Relaxed structures from a DFT study of CH2CHCHO adsorbed on Rh(111)

They can include metastable forms and reference structures, such as a clean host or a free molecule. Learned potentials proposed many of the starting structures, and made any amorphous part.

A slab (C3H4ORh64), relaxed in rev-vdW-DF2 with the first 32 atoms held:
72
Lattice="10.7803 0 0 -5.3901 9.336 0 0 0 22.5" pbc="T T F"
Rh 0 1.556 6
Rh 2.695 1.556 6
Rh 5.39 1.556 6
Rh 8.085 1.556 6
Rh -1.347 3.89 6
Rh 1.347 3.89 6
Rh 4.043 3.89 6
Rh 6.738 3.89 6
Rh -2.695 6.224 6
Rh 0 6.224 6
Rh 2.695 6.224 6
Rh 5.39 6.224 6
Rh -4.043 8.558 6
Rh -1.348 8.558 6
Rh 1.348 8.558 6
Rh 4.043 8.558 6
Rh 1.347 0.778 8.2
Rh 4.043 0.778 8.2
Rh 6.738 0.778 8.2
Rh 9.433 0.778 8.2
Rh 0 3.112 8.2
Rh 2.695 3.112 8.2
Rh 5.39 3.112 8.2
Rh 8.085 3.112 8.2
Rh -1.347 5.446 8.2
Rh 1.347 5.446 8.2
Rh 4.043 5.446 8.2
Rh 6.738 5.446 8.2
Rh -2.695 7.78 8.2
Rh 0 7.78 8.2
Rh 2.695 7.78 8.2
Rh 5.39 7.78 8.2
Rh 1.345 2.341 10.361
Rh 4.035 2.344 10.361
Rh 6.732 2.337 10.359
Rh 9.43 2.335 10.358
Rh -2.696 4.675 10.359
Rh -0.003 4.681 10.37
Rh 2.686 4.683 10.37
Rh 5.381 4.675 10.363
Rh -1.339 7.001 10.381
Rh 1.344 6.997 10.38
Rh 4.024 6.998 10.378
Rh 6.734 7.003 10.368
Rh -2.674 9.321 10.399
Rh -0.003 9.332 10.355
Rh 2.668 9.32 10.398
Rh 5.383 9.331 10.365
Rh -0.005 1.556 12.528
Rh 2.677 1.574 12.527
Rh 5.378 1.619 12.513
Rh 8.091 1.575 12.526
Rh -1.366 3.884 12.522
Rh 1.338 3.861 12.515
Rh 4.035 3.904 12.528
Rh 6.735 3.901 12.527
Rh -2.732 6.216 12.524
Rh 5.384 6.234 12.531
Rh -4.048 8.562 12.533
Rh 4.043 8.575 12.526
Rh 2.701 6.24 12.629
Rh -1.35 8.61 12.584
Rh 1.32 8.618 12.576
Rh -0.009 6.168 12.654
O -0.031 8.382 14.305
C -0.225 7.071 14.597
C 0.841 6.128 14.728
C 2.261 6.45 14.679
H 2.514 7.484 14.952
H -1.192 6.85 15.069
H 0.55 5.163 15.158
H 2.902 5.716 15.181

A slab (C3H4ORh64), relaxed in rev-vdW-DF2 with the first 32 atoms held:
72
Lattice="10.7803 0 0 -5.3901 9.336 0 0 0 22.5" pbc="T T F"
Rh 0 1.556 6
Rh 2.695 1.556 6
Rh 5.39 1.556 6
Rh 8.085 1.556 6
Rh -1.347 3.89 6
Rh 1.347 3.89 6
Rh 4.043 3.89 6
Rh 6.738 3.89 6
Rh -2.695 6.224 6
Rh 0 6.224 6
Rh 2.695 6.224 6
Rh 5.39 6.224 6
Rh -4.043 8.558 6
Rh -1.348 8.558 6
Rh 1.348 8.558 6
Rh 4.043 8.558 6
Rh 1.347 0.778 8.2
Rh 4.043 0.778 8.2
Rh 6.738 0.778 8.2
Rh 9.433 0.778 8.2
Rh 0 3.112 8.2
Rh 2.695 3.112 8.2
Rh 5.39 3.112 8.2
Rh 8.085 3.112 8.2
Rh -1.347 5.446 8.2
Rh 1.347 5.446 8.2
Rh 4.043 5.446 8.2
Rh 6.738 5.446 8.2
Rh -2.695 7.78 8.2
Rh 0 7.78 8.2
Rh 2.695 7.78 8.2
Rh 5.39 7.78 8.2
Rh 1.345 2.341 10.361
Rh 4.035 2.344 10.361
Rh 6.732 2.337 10.359
Rh 9.43 2.335 10.358
Rh -2.696 4.675 10.359
Rh -0.003 4.681 10.37
Rh 2.686 4.683 10.369
Rh 5.381 4.675 10.363
Rh -1.339 7.001 10.381
Rh 1.344 6.997 10.38
Rh 4.024 6.998 10.378
Rh 6.735 7.003 10.368
Rh -2.673 9.321 10.399
Rh -0.003 9.332 10.356
Rh 2.668 9.32 10.398
Rh 5.383 9.331 10.365
Rh -0.005 1.556 12.528
Rh 2.678 1.573 12.527
Rh 5.378 1.619 12.513
Rh 8.091 1.575 12.526
Rh -1.366 3.883 12.522
Rh 1.339 3.861 12.515
Rh 4.035 3.903 12.527
Rh 6.735 3.901 12.527
Rh -2.731 6.216 12.524
Rh 5.385 6.233 12.531
Rh -4.048 8.562 12.533
Rh 4.043 8.575 12.526
Rh 2.701 6.24 12.629
Rh -1.349 8.61 12.585
Rh 1.32 8.618 12.576
Rh -0.008 6.168 12.653
O -0.029 8.379 14.306
C -0.221 7.067 14.598
C 0.845 6.125 14.728
C 2.265 6.45 14.68
H 2.517 7.484 14.951
H -1.188 6.846 15.069
H 0.556 5.16 15.156
H 2.907 5.716 15.183

A slab (C3H4ORh64), relaxed in rev-vdW-DF2 with the first 32 atoms held:
72
Lattice="10.7803 0 0 -5.3901 9.336 0 0 0 22.5" pbc="T T F"
Rh 0 1.556 6
Rh 2.695 1.556 6
Rh 5.39 1.556 6
Rh 8.085 1.556 6
Rh -1.347 3.89 6
Rh 1.347 3.89 6
Rh 4.043 3.89 6
Rh 6.738 3.89 6
Rh -2.695 6.224 6
Rh 0 6.224 6
Rh 2.695 6.224 6
Rh 5.39 6.224 6
Rh -4.043 8.558 6
Rh -1.348 8.558 6
Rh 1.348 8.558 6
Rh 4.043 8.558 6
Rh 1.347 0.778 8.2
Rh 4.043 0.778 8.2
Rh 6.738 0.778 8.2
Rh 9.433 0.778 8.2
Rh 0 3.112 8.2
Rh 2.695 3.112 8.2
Rh 5.39 3.112 8.2
Rh 8.085 3.112 8.2
Rh -1.347 5.446 8.2
Rh 1.347 5.446 8.2
Rh 4.043 5.446 8.2
Rh 6.738 5.446 8.2
Rh -2.695 7.78 8.2
Rh 0 7.78 8.2
Rh 2.695 7.78 8.2
Rh 5.39 7.78 8.2
Rh 5.381 0.003 10.361
Rh 8.091 0.004 10.362
Rh -1.349 2.338 10.369
Rh 1.343 2.332 10.361
Rh 4.038 2.335 10.363
Rh 6.739 2.362 10.395
Rh -0.011 4.673 10.363
Rh 2.695 4.67 10.358
Rh 5.392 4.67 10.368
Rh 8.072 4.679 10.381
Rh -4.049 7.012 10.372
Rh -1.367 6.995 10.376
Rh 1.344 7.005 10.362
Rh 4.058 6.995 10.382
Rh -5.383 9.33 10.376
Rh -2.709 9.33 10.374
Rh 8.09 1.548 12.529
Rh 0 1.565 12.529
Rh 2.689 1.572 12.525
Rh 5.384 1.557 12.523
Rh -1.325 3.889 12.528
Rh 1.342 3.899 12.524
Rh 4.011 3.878 12.519
Rh 0 6.229 12.528
Rh 2.667 6.23 12.527
Rh -1.318 8.577 12.518
Rh 1.346 8.565 12.525
Rh 4.022 8.574 12.526
Rh 6.746 3.856 12.612
Rh 5.33 6.241 12.579
Rh -2.702 6.267 12.599
Rh -4.021 8.594 12.649
C 6.654 5.665 14.413
H 5.525 6.043 14.414
O 6.82 4.399 14.624
C -3.177 6.719 14.674
C -3.659 8.11 14.683
H -4.673 8.252 15.091
H -2.948 8.822 15.118
H -2.257 6.448 15.206

A slab (C3H4ORh64), relaxed in rev-vdW-DF2 with the first 32 atoms held:
72
Lattice="10.7803 0 0 -5.3901 9.336 0 0 0 22.5" pbc="T T F"
Rh 0 1.556 6
Rh 2.695 1.556 6
Rh 5.39 1.556 6
Rh 8.085 1.556 6
Rh -1.347 3.89 6
Rh 1.347 3.89 6
Rh 4.043 3.89 6
Rh 6.738 3.89 6
Rh -2.695 6.224 6
Rh 0 6.224 6
Rh 2.695 6.224 6
Rh 5.39 6.224 6
Rh -4.043 8.558 6
Rh -1.348 8.558 6
Rh 1.348 8.558 6
Rh 4.043 8.558 6
Rh 1.347 0.778 8.2
Rh 4.043 0.778 8.2
Rh 6.738 0.778 8.2
Rh 9.433 0.778 8.2
Rh 0 3.112 8.2
Rh 2.695 3.112 8.2
Rh 5.39 3.112 8.2
Rh 8.085 3.112 8.2
Rh -1.347 5.446 8.2
Rh 1.347 5.446 8.2
Rh 4.043 5.446 8.2
Rh 6.738 5.446 8.2
Rh -2.695 7.78 8.2
Rh 0 7.78 8.2
Rh 2.695 7.78 8.2
Rh 5.39 7.78 8.2
Rh 0.002 0.005 10.362
Rh 2.7 0.005 10.379
Rh 5.375 0.02 10.4
Rh 8.076 0.007 10.364
Rh -1.347 2.34 10.362
Rh 1.361 2.326 10.385
Rh 4.032 2.331 10.358
Rh 6.726 2.334 10.368
Rh -2.697 4.678 10.356
Rh 0.006 4.673 10.361
Rh 2.711 4.658 10.394
Rh 5.381 4.668 10.37
Rh -4.044 7.013 10.362
Rh -1.348 7.023 10.372
Rh 1.344 7.01 10.366
Rh 4.037 7.005 10.363
Rh -0.039 1.565 12.528
Rh 8.089 1.564 12.529
Rh -1.353 3.905 12.526
Rh 1.309 3.915 12.524
Rh 6.776 3.918 12.509
Rh -2.701 6.232 12.521
Rh -0.003 6.23 12.526
Rh 2.693 6.233 12.532
Rh 5.382 6.235 12.525
Rh -4.083 8.541 12.524
Rh 1.359 8.563 12.53
Rh 4.029 8.562 12.529
Rh 5.391 1.586 12.576
Rh 4.053 3.887 12.581
Rh -1.347 8.554 12.618
Rh 2.62 1.543 12.655
O 4.559 2.66 14.312
C 3.326 2.172 14.598
C 3.033 0.78 14.725
C -1.372 9.044 14.67
H 5.042 0.001 14.941
H 2.656 2.898 15.08
H 2.053 0.553 15.158
H -1.688 8.12 15.169

A slab (C3H4ORh64), relaxed in rev-vdW-DF2 with the first 32 atoms held:
72
Lattice="10.7803 0 0 -5.3901 9.336 0 0 0 22.5" pbc="T T F"
Rh 0 1.556 6
Rh 2.695 1.556 6
Rh 5.39 1.556 6
Rh 8.085 1.556 6
Rh -1.347 3.89 6
Rh 1.347 3.89 6
Rh 4.043 3.89 6
Rh 6.738 3.89 6
Rh -2.695 6.224 6
Rh 0 6.224 6
Rh 2.695 6.224 6
Rh 5.39 6.224 6
Rh -4.043 8.558 6
Rh -1.348 8.558 6
Rh 1.348 8.558 6
Rh 4.043 8.558 6
Rh 1.347 0.778 8.2
Rh 4.043 0.778 8.2
Rh 6.738 0.778 8.2
Rh 9.433 0.778 8.2
Rh 0 3.112 8.2
Rh 2.695 3.112 8.2
Rh 5.39 3.112 8.2
Rh 8.085 3.112 8.2
Rh -1.347 5.446 8.2
Rh 1.347 5.446 8.2
Rh 4.043 5.446 8.2
Rh 6.738 5.446 8.2
Rh -2.695 7.78 8.2
Rh 0 7.78 8.2
Rh 2.695 7.78 8.2
Rh 5.39 7.78 8.2
Rh 4.04 7.01 10.348
Rh 5.374 0.008 10.365
Rh 8.084 0.005 10.362
Rh 1.346 2.329 10.359
Rh 4.035 2.334 10.367
Rh 9.432 2.332 10.364
Rh 6.73 2.37 10.409
Rh -0.004 4.671 10.358
Rh 2.692 4.672 10.36
Rh 5.384 4.68 10.365
Rh 8.075 4.673 10.353
Rh -1.374 7 10.394
Rh 1.341 7.011 10.358
Rh 6.725 7.007 10.377
Rh -5.387 9.33 10.374
Rh -2.727 9.323 10.403
Rh -0.002 1.568 12.524
Rh 2.697 1.561 12.532
Rh 5.384 1.567 12.534
Rh 8.081 1.554 12.531
Rh -1.306 3.861 12.515
Rh 1.352 3.892 12.524
Rh 4.015 3.886 12.528
Rh -2.62 6.173 12.542
Rh 0.028 6.228 12.525
Rh 2.685 6.227 12.522
Rh -1.334 8.563 12.531
Rh 1.339 8.566 12.527
Rh 4.002 8.568 12.515
Rh 6.746 3.909 12.611
Rh 5.345 6.233 12.573
Rh -4.061 8.559 12.754
O 7.224 5.268 14.261
C 6.226 6.201 14.473
C -4.019 7.567 14.69
H 4.865 8.626 14.846
C -4.823 8.73 14.781
H 5.418 5.845 15.139
H -2.987 7.605 15.058
H 0.966 0.286 15.268
